Relaxed structures: I-4 Ni3P(100) on P-3m1 Co2AlSi2(11-20)

3 cells of Ni3P(100) on 4 of Co2AlSi2(11-20), with [010] along [0001]; the film is strained by +3.9% and +3.6% in the plane and −4.4% along its normal. The learned potential PET-MAD placed the film on the substrate, for up to three pairs of terminations. DFT then relaxed up to 6 Å on each side of the interface, with the rest of the substrate held and the rest of the film rigid, and the same atoms of each slab alone.

The interface (24 Al, 48 Co, 108 Ni, 36 P and 48 Si atoms), relaxed in r2SCAN+rVV10:
264
Lattice="9.161 0 0 0 13.4541 0 0 0 38.4" pbc="T T F"
Al 0.015 3.364 7.679
Al 4.595 3.364 7.679
Al 0.015 10.091 7.679
Al 4.595 10.091 7.679
Si 1.616 1.063 7.888
Co 3.881 1.107 7.874
Si 6.196 1.063 7.888
Co 8.461 1.107 7.874
Co 0.704 5.627 7.877
Co 5.284 5.627 7.877
Si 2.968 5.668 7.889
Si 7.549 5.668 7.889
Si 1.616 7.79 7.888
Co 3.881 7.834 7.874
Si 6.196 7.79 7.888
Co 8.461 7.834 7.874
Co 0.704 12.354 7.877
Si 2.968 12.395 7.889
Co 5.284 12.354 7.877
Si 7.549 12.395 7.889
Si 3.002 2.245 9.711
Si 7.583 2.245 9.711
Si 1.58 4.485 9.713
Si 6.16 4.485 9.713
Si 3.002 8.973 9.711
Si 7.583 8.973 9.711
Si 1.58 11.212 9.713
Si 6.16 11.212 9.713
Al 0 0.001 9.788
Al 4.58 0.001 9.788
Co 0.749 2.261 9.781
Co 5.329 2.261 9.781
Co 3.832 4.465 9.778
Co 8.413 4.465 9.778
Al 0 6.728 9.788
Al 4.58 6.728 9.788
Co 0.749 8.988 9.781
Co 5.329 8.988 9.781
Co 3.832 11.192 9.778
Co 8.413 11.192 9.778
Si 1.594 1.135 11.69
Co 3.837 1.12 11.712
Si 6.174 1.135 11.69
Co 8.418 1.12 11.712
Al -0.001 3.364 11.706
Al 4.58 3.364 11.706
Co 0.743 5.605 11.712
Si 2.987 5.593 11.691
Co 5.324 5.605 11.712
Si 7.568 5.593 11.691
Co 3.837 7.847 11.712
Co 8.418 7.847 11.712
Si 1.594 7.862 11.69
Si 6.174 7.862 11.69
Al -0.001 10.091 11.706
Al 4.58 10.091 11.706
Co 0.743 12.332 11.712
Si 2.987 12.32 11.691
Co 5.324 12.332 11.712
Si 7.568 12.32 11.691
Co 0.759 2.218 13.637
Si 7.572 2.231 13.639
Si 1.615 4.478 13.608
Si 6.187 4.48 13.634
Co 8.43 4.484 13.635
Al 4.597 6.726 13.643
Al 9.149 6.725 13.634
Si 2.979 8.979 13.634
Si 7.552 8.96 13.614
Si 6.159 11.225 13.634
Co 8.393 11.212 13.641
Al 9.134 13.452 13.636
Al 4.587 0.003 13.653
Si 3 2.238 13.661
Co 5.327 2.236 13.653
Co 3.864 4.487 13.664
Co 0.72 8.962 13.663
Co 5.317 8.974 13.661
Si 1.571 11.211 13.668
Co 3.828 11.228 13.657
Al 0.051 3.325 15.523
Si 3.03 5.624 15.542
Si 1.575 7.81 15.52
Si 1.583 1.08 15.592
Si 6.18 1.146 15.587
Co 8.435 1.098 15.623
Al 4.632 3.373 15.593
Co 0.781 5.604 15.564
Si 7.595 5.559 15.552
Si 6.168 7.826 15.566
Co 8.405 7.792 15.642
Co 3.876 7.858 15.604
Al 4.659 10.132 15.592
Al 9.011 10.068 15.577
Si 7.521 12.321 15.599
Co 0.641 12.354 15.601
Si 2.94 12.361 15.554
Co 3.872 1.099 15.654
Co 5.323 5.627 15.654
Co 5.279 12.373 15.672
Si 2.933 9.144 17.103
Si 1.67 4.427 17.322
Si 1.425 11.172 17.255
Si 3.045 2.238 17.38
Si 7.595 2.331 17.365
Co 8.518 4.39 17.416
Si 6.279 4.578 17.497
Si 7.522 8.832 17.499
Co 0.778 8.952 17.505
Co 3.619 11.321 17.525
Si 6.049 11.255 17.523
Co 0.778 2.231 17.589
Co 5.388 2.348 17.569
Co 8.375 11.108 17.608
Co 3.967 4.383 17.683
Al 0.003 6.59 17.664
Al 4.574 6.719 17.655
Co 5.142 9.097 17.715
Al 8.835 0.046 17.781
Al 4.864 0.081 17.852
Ni 2.41 0.47 18.917
Ni 2.346 5.68 19.038
P 1.673 7.726 19.096
Ni 7.526 5.576 19.242
Ni 6.931 12.507 19.188
Ni 6.808 1.354 19.26
Ni 6.316 7.615 19.252
Ni 3.054 9.522 19.309
Ni 6.899 10.037 19.345
Ni 8.667 8.116 19.43
P 2.291 11.552 19.43
P 1.695 2.457 19.557
Ni 3.9 2.508 19.572
Ni 6.006 3.737 19.707
Ni 9.087 3.707 19.668
Ni 4.452 11.991 19.742
Ni 0.292 12.406 19.748
Ni 3.947 7.256 19.883
P 4.105 4.88 20.091
P 5.005 9.135 20.074
Ni 0.114 1.261 20.245
Ni 0.706 10.096 20.218
P 4.073 0.52 20.508
Ni 0.528 6.05 20.497
P 7.813 11.366 20.831
P 7.572 2.595 20.894
Ni 2.225 3.988 20.903
P 7.648 6.997 20.962
Ni 2.041 8.143 21.122
Ni 5.644 6.005 21.222
Ni 2.344 12.798 21.161
Ni 7.58 0.074 21.441
Ni 5.573 1.702 21.442
Ni 5.64 10.607 21.448
Ni 7.83 4.746 21.579
Ni 7.889 9.271 21.604
Ni 2.613 1.751 21.724
Ni 2.875 10.514 21.718
Ni 2.908 6.077 21.844
Ni 4.575 3.86 22.068
Ni 4.606 8.27 22.103
Ni 4.724 12.744 22.165
P 0.883 0.48 22.313
Ni 0.231 2.8 22.394
P 0.945 4.998 22.377
P 0.974 9.488 22.379
Ni 0.261 11.717 22.405
Ni 0.179 7.344 22.571
Ni 6.89 7.315 23.018
Ni 6.968 2.878 23.06
Ni 6.995 11.793 23.069
P 6.252 0.543 23.198
P 6.214 5.014 23.151
P 6.25 9.486 23.203
Ni 2.534 3.734 23.422
Ni 2.561 8.171 23.472
Ni 2.57 12.633 23.494
Ni 4.283 1.605 23.661
Ni 4.374 6.088 23.711
Ni 4.336 10.561 23.678
Ni 8.47 0.357 23.86
Ni 8.478 4.82 23.948
Ni 8.482 9.344 23.96
Ni 1.571 1.542 24.193
Ni 1.571 6.027 24.193
Ni 1.571 10.512 24.193
P 8.573 2.603 24.609
Ni 5.132 3.798 24.628
P 8.573 7.088 24.609
Ni 5.132 8.282 24.628
P 8.573 11.573 24.609
Ni 5.132 12.767 24.628
P 3.177 0.364 25.148
Ni 6.637 1.538 25.128
P 3.177 4.848 25.148
Ni 6.637 6.023 25.128
P 3.177 9.333 25.148
Ni 6.637 10.508 25.128
Ni 1.01 3.799 25.565
Ni 1.01 8.284 25.565
Ni 1.01 12.768 25.565
Ni 3.272 2.607 25.799
Ni 3.272 7.092 25.799
Ni 3.272 11.577 25.799
Ni 7.4 3.835 26.08
Ni 7.4 8.32 26.08
Ni 7.4 12.805 26.08
Ni 0.028 1.446 26.312
Ni 0.028 5.931 26.312
Ni 0.028 10.416 26.312
P 5.538 2.776 26.604
P 5.538 7.261 26.604
P 5.538 11.746 26.604
Ni 4.846 0.602 26.752
Ni 4.846 5.086 26.752
Ni 4.846 9.571 26.752
Ni 2.396 0.582 27.204
Ni 2.396 5.067 27.204
Ni 2.396 9.552 27.204
P 1.64 2.747 27.373
P 1.64 7.231 27.373
P 1.64 11.716 27.373
Ni 7.172 1.552 27.686
Ni 7.172 6.036 27.686
Ni 7.172 10.521 27.686
Ni 8.861 3.697 27.97
Ni 8.861 8.182 27.97
Ni 8.861 12.667 27.97
Ni 3.884 2.603 28.124
Ni 3.884 7.088 28.124
Ni 3.884 11.572 28.124
Ni 6.138 3.832 28.503
Ni 6.138 8.316 28.503
Ni 6.138 12.801 28.503
Ni 0.547 1.431 28.709
Ni 0.547 5.916 28.709
Ni 0.547 10.401 28.709
P 4.014 0.385 28.828
P 4.014 4.87 28.828
P 4.014 9.355 28.828
Ni 2.034 3.781 29.307
Ni 2.034 8.266 29.307
Ni 2.034 12.751 29.307
P 7.563 2.61 29.609
P 7.563 7.095 29.609
P 7.563 11.58 29.609
Ni 5.59 1.563 29.715
Ni 5.59 6.047 29.715
Ni 5.59 10.532 29.715
Ni 7.927 0.396 30.038
Ni 7.927 4.881 30.038
Ni 7.927 9.366 30.038
Ni 2.743 1.55 30.155
Ni 2.743 6.035 30.155
Ni 2.743 10.52 30.155
Ni 4.319 3.525 30.372
Ni 4.319 8.009 30.372
Ni 4.319 12.494 30.372
Ni 0.246 2.803 30.686
Ni 0.246 7.287 30.686
Ni 0.246 11.772 30.686
P 0.867 0.519 30.76
P 0.867 5.004 30.76
P 0.867 9.488 30.76

The strained slab of I-4 Ni3P(100) alone (108 Ni and 36 P atoms), relaxed in r2SCAN+rVV10:
144
Lattice="9.161 0 0 0 13.4541 0 0 0 25.6" pbc="T T F"
P 1.715 2.776 6.932
P 1.715 7.26 6.932
P 1.715 11.745 6.932
Ni 2.33 0.551 6.967
Ni 2.33 5.036 6.968
Ni 2.33 9.52 6.967
Ni 7.407 1.319 7.292
Ni 7.406 5.804 7.293
Ni 7.408 10.289 7.291
Ni 8.992 3.799 7.515
Ni 8.993 8.284 7.516
Ni 8.992 12.768 7.515
Ni 3.827 2.628 7.609
Ni 3.827 7.113 7.609
Ni 3.827 11.597 7.608
Ni 6.174 3.813 7.959
Ni 6.174 8.297 7.96
Ni 6.174 12.783 7.96
P 4.158 0.362 8.084
P 4.158 4.847 8.084
P 4.158 9.332 8.083
Ni 0.559 1.534 8.361
Ni 0.559 6.019 8.362
Ni 0.56 10.503 8.361
P 7.745 2.625 8.856
P 7.746 7.111 8.857
P 7.745 11.595 8.856
Ni 2.096 3.689 8.964
Ni 2.096 8.175 8.964
Ni 2.097 12.66 8.964
Ni 5.612 1.578 9.184
Ni 5.612 6.063 9.185
Ni 5.612 10.548 9.184
Ni 7.864 0.348 9.553
Ni 7.864 4.832 9.553
Ni 7.865 9.318 9.553
Ni 2.883 1.482 9.699
Ni 2.883 5.966 9.699
Ni 2.883 10.451 9.698
Ni 4.594 3.781 10.001
Ni 4.594 8.266 10.001
Ni 4.594 12.751 10.001
P 0.958 0.49 10.298
P 0.958 4.975 10.299
P 0.958 9.46 10.298
Ni 0.2 2.83 10.461
Ni 0.2 7.315 10.461
Ni 0.2 11.799 10.46
Ni 6.906 2.847 10.934
Ni 6.907 7.332 10.934
Ni 6.906 11.816 10.933
P 6.211 0.534 11.073
P 6.211 5.019 11.073
P 6.211 9.504 11.073
Ni 2.558 3.684 11.373
Ni 2.559 8.169 11.373
Ni 2.558 12.653 11.373
Ni 4.348 1.602 11.598
Ni 4.348 6.087 11.598
Ni 4.348 10.572 11.598
Ni 8.481 0.349 11.894
Ni 8.481 4.834 11.894
Ni 8.481 9.319 11.894
Ni 1.566 1.539 12.113
Ni 1.566 6.024 12.113
Ni 1.566 10.508 12.113
P 8.569 2.6 12.529
Ni 5.127 3.794 12.547
P 8.569 7.085 12.529
Ni 5.127 8.279 12.547
P 8.569 11.57 12.529
Ni 5.127 12.764 12.547
Ni 6.633 1.535 13.048
Ni 6.633 6.02 13.048
Ni 6.633 10.504 13.048
P 3.173 0.36 13.068
P 3.173 4.845 13.068
P 3.173 9.33 13.068
Ni 1.005 3.796 13.485
Ni 1.005 8.28 13.485
Ni 1.005 12.765 13.485
Ni 3.268 2.604 13.718
Ni 3.268 7.089 13.718
Ni 3.268 11.573 13.718
Ni 7.396 3.832 13.999
Ni 7.396 8.317 13.999
Ni 7.396 12.801 13.999
Ni 0.023 1.443 14.231
Ni 0.023 5.928 14.231
Ni 0.023 10.412 14.231
P 5.534 2.773 14.523
P 5.534 7.258 14.523
P 5.534 11.743 14.523
Ni 4.842 0.598 14.672
Ni 4.842 5.083 14.672
Ni 4.842 9.568 14.672
Ni 2.392 0.579 15.123
Ni 2.392 5.064 15.123
Ni 2.392 9.548 15.123
P 1.635 2.743 15.293
P 1.635 7.228 15.293
P 1.635 11.713 15.293
Ni 7.168 1.548 15.606
Ni 7.168 6.033 15.606
Ni 7.168 10.518 15.606
Ni 8.857 3.694 15.89
Ni 8.857 8.179 15.89
Ni 8.857 12.663 15.89
Ni 3.879 2.6 16.043
Ni 3.879 7.084 16.043
Ni 3.879 11.569 16.043
Ni 6.134 3.828 16.422
Ni 6.134 8.313 16.422
Ni 6.134 12.798 16.422
Ni 0.543 1.428 16.629
Ni 0.543 5.913 16.629
Ni 0.543 10.398 16.629
P 4.009 0.382 16.748
P 4.009 4.867 16.748
P 4.009 9.351 16.748
Ni 2.03 3.778 17.227
Ni 2.03 8.263 17.227
Ni 2.03 12.747 17.227
P 7.558 2.607 17.529
P 7.558 7.092 17.529
P 7.558 11.576 17.529
Ni 5.586 1.559 17.634
Ni 5.586 6.044 17.634
Ni 5.586 10.529 17.634
Ni 7.923 0.393 17.957
Ni 7.923 4.878 17.957
Ni 7.923 9.362 17.957
Ni 2.738 1.547 18.074
Ni 2.738 6.032 18.074
Ni 2.738 10.516 18.074
Ni 4.315 3.521 18.291
Ni 4.315 8.006 18.291
Ni 4.315 12.491 18.291
Ni 0.242 2.799 18.605
Ni 0.242 7.284 18.605
Ni 0.242 11.769 18.605
P 0.863 0.516 18.679
P 0.863 5 18.679
P 0.863 9.485 18.679

The interface (24 Al, 48 Co, 108 Ni, 36 P and 48 Si atoms), relaxed in r2SCAN+rVV10:
264
Lattice="9.161 0 0 0 13.4541 0 0 0 36" pbc="T T F"
Al 0.015 3.364 6.515
Al 4.595 3.364 6.515
Al 0.015 10.091 6.515
Al 4.595 10.091 6.515
Si 1.616 1.063 6.724
Co 3.881 1.107 6.71
Si 6.196 1.063 6.724
Co 8.461 1.107 6.71
Co 0.704 5.627 6.712
Co 5.284 5.627 6.712
Si 2.968 5.668 6.725
Si 7.549 5.668 6.725
Si 1.616 7.79 6.724
Co 3.881 7.834 6.71
Si 6.196 7.79 6.724
Co 8.461 7.834 6.71
Co 0.704 12.354 6.712
Si 2.968 12.395 6.725
Co 5.284 12.354 6.712
Si 7.549 12.395 6.725
Si 3.002 2.245 8.546
Si 7.583 2.245 8.546
Si 1.58 4.485 8.548
Si 6.16 4.485 8.548
Si 3.002 8.973 8.546
Si 7.583 8.973 8.546
Si 1.58 11.212 8.548
Si 6.16 11.212 8.548
Al 0 0.001 8.624
Al 4.58 0.001 8.624
Co 0.749 2.261 8.617
Co 5.329 2.261 8.617
Co 3.832 4.465 8.614
Co 8.413 4.465 8.614
Al 0 6.728 8.624
Al 4.58 6.728 8.624
Co 0.749 8.988 8.617
Co 5.329 8.988 8.617
Co 3.832 11.192 8.614
Co 8.413 11.192 8.614
Si 1.594 1.135 10.525
Co 3.837 1.12 10.548
Si 6.174 1.135 10.525
Co 8.418 1.12 10.548
Al -0.001 3.364 10.542
Al 4.58 3.364 10.542
Co 0.743 5.605 10.548
Si 2.987 5.593 10.527
Co 5.324 5.605 10.548
Si 7.568 5.593 10.527
Co 3.837 7.847 10.548
Co 8.418 7.847 10.548
Si 1.594 7.862 10.525
Si 6.174 7.862 10.525
Al -0.001 10.091 10.542
Al 4.58 10.091 10.542
Co 0.743 12.332 10.548
Si 2.987 12.32 10.527
Co 5.324 12.332 10.548
Si 7.568 12.32 10.527
Co 0.729 2.237 12.476
Si 2.973 2.244 12.465
Co 5.284 2.238 12.519
Si 7.541 2.246 12.457
Si 1.588 4.499 12.464
Co 3.829 4.485 12.518
Si 6.154 4.472 12.502
Co 8.406 4.495 12.467
Al 0.002 6.734 12.464
Al 4.598 6.723 12.473
Co 0.756 8.962 12.465
Si 3.008 8.972 12.484
Co 5.344 8.966 12.49
Si 7.586 8.978 12.472
Si 1.617 11.214 12.461
Co 3.863 11.196 12.498
Si 6.192 11.213 12.469
Co 8.439 11.207 12.481
Al 4.553 13.448 12.49
Al 9.139 13.449 12.464
Si 1.553 1.086 14.31
Si 6.12 1.083 14.363
Co 8.395 1.116 14.426
Al 0.011 3.369 14.379
Co 0.718 5.629 14.42
Si 7.547 5.644 14.357
Si 2.981 5.667 14.427
Co 3.915 7.833 14.441
Co 8.464 7.84 14.446
Si 1.644 7.875 14.371
Si 6.212 7.877 14.411
Al 0.068 10.098 14.406
Co 0.757 12.344 14.414
Si 3.023 12.286 14.425
Co 5.341 12.334 14.449
Si 7.609 12.322 14.386
Co 3.818 1.06 14.527
Al 4.392 3.348 14.501
Co 5.282 5.625 14.473
Al 4.624 10.079 14.451
Si 7.406 2.345 16.026
Si 6.042 4.407 16.157
Si 1.558 4.487 16.169
Si 7.656 8.993 16.241
Si 6.292 11.217 16.237
Co 8.264 4.545 16.264
Si 3.094 8.87 16.331
Co 0.933 8.994 16.265
Si 1.702 11.216 16.311
Si 2.743 1.519 16.438
Co 0.509 2.346 16.444
Co 8.55 11.149 16.433
Al 0.082 13.382 16.43
Co 5.158 2.34 16.482
Al 0.114 6.819 16.526
Al 4.806 6.806 16.514
Co 5.428 9.073 16.474
Co 3.965 11.121 16.465
Co 3.804 4.676 16.562
Al 4.936 13.409 16.592
Ni 2.369 6.845 17.565
Ni 2.825 12.928 17.68
Ni 7.106 12.725 17.847
Ni 2.321 3.147 17.855
P 7.684 5.695 18.047
P 8.108 1.385 18.146
Ni 6.991 3.428 18.106
Ni 0.621 5.005 18.116
Ni 6.955 7.746 18.073
Ni 8.873 9.382 18.163
Ni 1.095 0.887 18.296
P 3.999 10.078 18.425
Ni 0.852 11.701 18.502
Ni 4.472 7.883 18.594
Ni 4.543 3.372 18.7
P 3.817 5.58 18.663
Ni 4.827 12.089 18.727
P 3.706 1.18 18.788
Ni 2.084 8.989 18.752
Ni 5.958 1.192 18.906
P 7.985 11.115 18.983
Ni 0.093 7.174 19.104
Ni 0.177 2.844 19.199
Ni 6.083 9.952 19.187
Ni 5.923 5.835 19.406
Ni 2.204 4.619 19.768
Ni 8.385 13.373 19.892
Ni 8.114 4.755 19.973
Ni 2.845 11.088 20.036
Ni 2.139 13.374 20.119
P 6.125 3.54 20.194
Ni 2.721 6.963 20.172
P 6.068 7.98 20.206
P 6.197 12.762 20.196
Ni 2.641 2.354 20.276
Ni 8.172 9.15 20.329
P 1.023 9.953 20.416
P 0.711 5.846 20.716
Ni 4.197 9.105 20.721
Ni 4.397 0.286 20.752
P 0.663 1.371 20.779
Ni 4.323 4.665 20.826
Ni 7.67 2.327 21.141
Ni 7.629 6.845 21.21
Ni 7.455 11.317 21.181
Ni 0.847 7.977 21.442
Ni 0.748 11.911 21.415
Ni 0.758 3.58 21.467
Ni 4.912 11.328 21.533
Ni 4.938 2.384 21.68
Ni 4.9 6.827 21.685
Ni 6.745 0.209 22.035
Ni 6.695 4.641 22.007
P 3.031 12.356 22.043
Ni 6.607 9.08 22.062
P 3.037 3.449 22.182
P 3.048 7.915 22.18
Ni 2.318 5.594 22.317
Ni 2.32 10.048 22.326
Ni 2.345 1.036 22.385
Ni 9.014 1.071 22.84
Ni 9.014 5.556 22.84
Ni 9.014 10.04 22.84
P 8.317 3.389 23.001
P 8.317 7.874 23.001
P 8.317 12.359 23.001
Ni 4.619 0.19 23.238
Ni 4.619 4.675 23.238
Ni 4.619 9.16 23.238
Ni 6.422 2.325 23.522
Ni 6.422 6.81 23.522
Ni 6.422 11.295 23.522
Ni 1.393 3.565 23.782
Ni 1.393 8.05 23.782
Ni 1.393 12.534 23.782
Ni 3.64 2.375 24.024
Ni 3.64 6.86 24.024
Ni 3.64 11.345 24.024
P 1.481 1.314 24.44
P 1.481 5.799 24.44
P 1.481 10.284 24.44
Ni 7.201 0.12 24.458
Ni 7.201 4.605 24.458
Ni 7.201 9.089 24.458
Ni 8.681 2.371 24.937
Ni 8.681 6.856 24.937
Ni 8.681 11.34 24.937
P 5.272 3.546 24.967
P 5.272 8.031 24.967
P 5.272 12.516 24.967
Ni 3.096 0.158 25.384
Ni 3.096 4.642 25.384
Ni 3.096 9.127 25.384
Ni 5.348 1.29 25.612
Ni 5.348 5.775 25.612
Ni 5.348 10.26 25.612
Ni 0.262 0.097 25.859
Ni 0.262 4.582 25.859
Ni 0.262 9.066 25.859
Ni 2.132 2.474 26.111
Ni 2.132 6.959 26.111
Ni 2.132 11.443 26.111
P 7.552 1.185 26.422
P 7.552 5.67 26.422
P 7.552 10.154 26.422
Ni 6.885 3.331 26.615
Ni 6.885 7.816 26.615
Ni 6.885 12.3 26.615
Ni 4.44 3.252 26.997
Ni 4.44 7.737 26.997
Ni 4.44 12.221 26.997
P 3.729 1.165 27.242
P 3.729 5.65 27.242
P 3.729 10.135 27.242
Ni 0.098 2.405 27.373
Ni 0.098 6.889 27.373
Ni 0.098 11.374 27.373
Ni 1.833 0.124 27.679
Ni 1.833 4.609 27.679
Ni 1.833 9.093 27.679
Ni 5.897 1.333 28.028
Ni 5.897 5.817 28.028
Ni 5.897 10.302 28.028
Ni 8.173 0.215 28.26
Ni 8.173 4.7 28.26
Ni 8.173 9.185 28.26
Ni 2.513 2.381 28.547
Ni 2.513 6.866 28.547
Ni 2.513 11.351 28.547
P 6.022 3.663 28.75
P 6.022 8.148 28.75
P 6.022 12.633 28.75
Ni 3.97 4.423 29.001
Ni 3.97 8.908 29.001
Ni 3.97 13.392 29.001
Ni 7.742 2.478 29.217
Ni 7.742 6.963 29.217
Ni 7.742 11.448 29.217
P 0.675 1.359 29.292
P 0.675 5.844 29.292
P 0.675 10.329 29.292
Ni 0.736 3.628 29.553
Ni 0.736 8.113 29.553
Ni 0.736 12.598 29.553

The strained slab of I-4 Ni3P(100) alone (108 Ni and 36 P atoms), relaxed in r2SCAN+rVV10:
144
Lattice="9.161 0 0 0 13.4541 0 0 0 25.6" pbc="T T F"
Ni 0.266 0.087 6.952
Ni 0.267 4.575 6.954
Ni 0.266 9.057 6.952
P 7.697 1.279 7.056
Ni 2.078 2.249 7.107
P 7.696 5.764 7.056
Ni 2.075 6.73 7.108
P 7.696 10.248 7.056
Ni 2.077 11.218 7.107
Ni 7.057 3.401 7.342
Ni 7.056 7.886 7.341
Ni 7.057 12.37 7.342
P 3.773 1.122 7.744
P 3.773 5.607 7.745
P 3.772 10.092 7.744
Ni 4.383 3.357 7.803
Ni 4.382 7.842 7.802
Ni 4.383 12.327 7.802
Ni 0.033 2.456 8.206
Ni 0.032 6.941 8.207
Ni 0.032 11.425 8.206
Ni 5.909 1.264 8.374
Ni 2.02 4.476 8.444
Ni 5.909 5.749 8.375
Ni 2.019 8.961 8.443
Ni 5.908 10.233 8.374
Ni 2.019 13.446 8.444
Ni 8.171 0.239 9.05
Ni 8.171 4.724 9.051
Ni 8.17 9.209 9.051
P 6.034 3.57 9.244
P 6.033 8.055 9.244
P 6.033 12.54 9.244
Ni 2.68 2.305 9.413
Ni 2.68 6.79 9.413
Ni 2.679 11.275 9.412
Ni 4.171 0.194 9.863
P 0.757 1.248 9.855
Ni 4.172 4.679 9.863
P 0.757 5.733 9.855
Ni 4.171 9.164 9.863
P 0.757 10.217 9.855
Ni 7.583 2.393 10.252
Ni 7.582 6.878 10.253
Ni 7.583 11.363 10.253
Ni 0.748 3.501 10.497
Ni 0.747 7.986 10.497
Ni 0.747 12.471 10.497
Ni 4.929 2.348 10.725
Ni 4.928 6.833 10.726
Ni 4.928 11.317 10.725
Ni 6.678 0.172 11.057
Ni 6.678 4.657 11.057
Ni 6.678 9.142 11.057
P 3.037 3.394 11.283
P 3.036 7.879 11.283
P 3.037 12.363 11.283
Ni 2.31 1.017 11.487
Ni 2.31 5.502 11.487
Ni 2.31 9.987 11.487
Ni 9.004 1.064 11.931
Ni 9.004 5.549 11.931
Ni 9.004 10.033 11.931
P 8.307 3.382 12.092
P 8.307 7.867 12.092
P 8.307 12.352 12.092
Ni 4.609 0.183 12.329
Ni 4.609 4.668 12.329
Ni 4.609 9.153 12.329
Ni 6.412 2.318 12.613
Ni 6.412 6.803 12.613
Ni 6.412 11.288 12.613
Ni 1.383 3.558 12.873
Ni 1.383 8.043 12.873
Ni 1.383 12.527 12.873
Ni 3.63 2.368 13.115
Ni 3.63 6.853 13.115
Ni 3.63 11.338 13.115
Ni 7.191 0.113 13.549
P 1.471 1.307 13.531
Ni 7.191 4.598 13.549
P 1.471 5.792 13.531
Ni 7.191 9.082 13.549
P 1.471 10.276 13.531
Ni 8.671 2.364 14.029
Ni 8.671 6.848 14.029
Ni 8.671 11.333 14.029
P 5.262 3.539 14.059
P 5.262 8.024 14.059
P 5.262 12.509 14.059
Ni 3.086 0.15 14.475
Ni 3.086 4.635 14.475
Ni 3.086 9.12 14.475
Ni 5.338 1.283 14.704
Ni 5.338 5.768 14.704
Ni 5.338 10.253 14.704
Ni 0.252 0.09 14.95
Ni 0.252 4.574 14.95
Ni 0.252 9.059 14.95
Ni 2.123 2.467 15.202
Ni 2.123 6.952 15.202
Ni 2.123 11.436 15.202
P 7.542 1.178 15.513
P 7.542 5.663 15.513
P 7.542 10.147 15.513
Ni 6.875 3.324 15.706
Ni 6.875 7.809 15.706
Ni 6.875 12.293 15.706
Ni 4.43 3.245 16.088
Ni 4.43 7.729 16.088
Ni 4.43 12.214 16.088
P 3.719 1.158 16.333
P 3.719 5.643 16.333
P 3.719 10.128 16.333
Ni 0.088 2.398 16.464
Ni 0.088 6.882 16.464
Ni 0.088 11.367 16.464
Ni 1.823 0.117 16.77
Ni 1.823 4.602 16.77
Ni 1.823 9.086 16.77
Ni 5.887 1.325 17.119
Ni 5.887 5.81 17.119
Ni 5.887 10.295 17.119
Ni 8.163 0.208 17.351
Ni 8.163 4.693 17.351
Ni 8.163 9.178 17.351
Ni 2.502 2.374 17.638
Ni 2.502 6.859 17.638
Ni 2.502 11.344 17.638
P 6.012 3.656 17.841
P 6.012 8.141 17.841
P 6.012 12.626 17.841
Ni 3.96 4.416 18.092
Ni 3.96 8.901 18.092
Ni 3.96 13.385 18.092
Ni 7.732 2.471 18.308
Ni 7.732 6.956 18.308
Ni 7.732 11.441 18.308
P 0.665 1.352 18.383
P 0.665 5.837 18.383
P 0.665 10.322 18.383
Ni 0.726 3.621 18.644
Ni 0.726 8.106 18.644
Ni 0.726 12.59 18.644
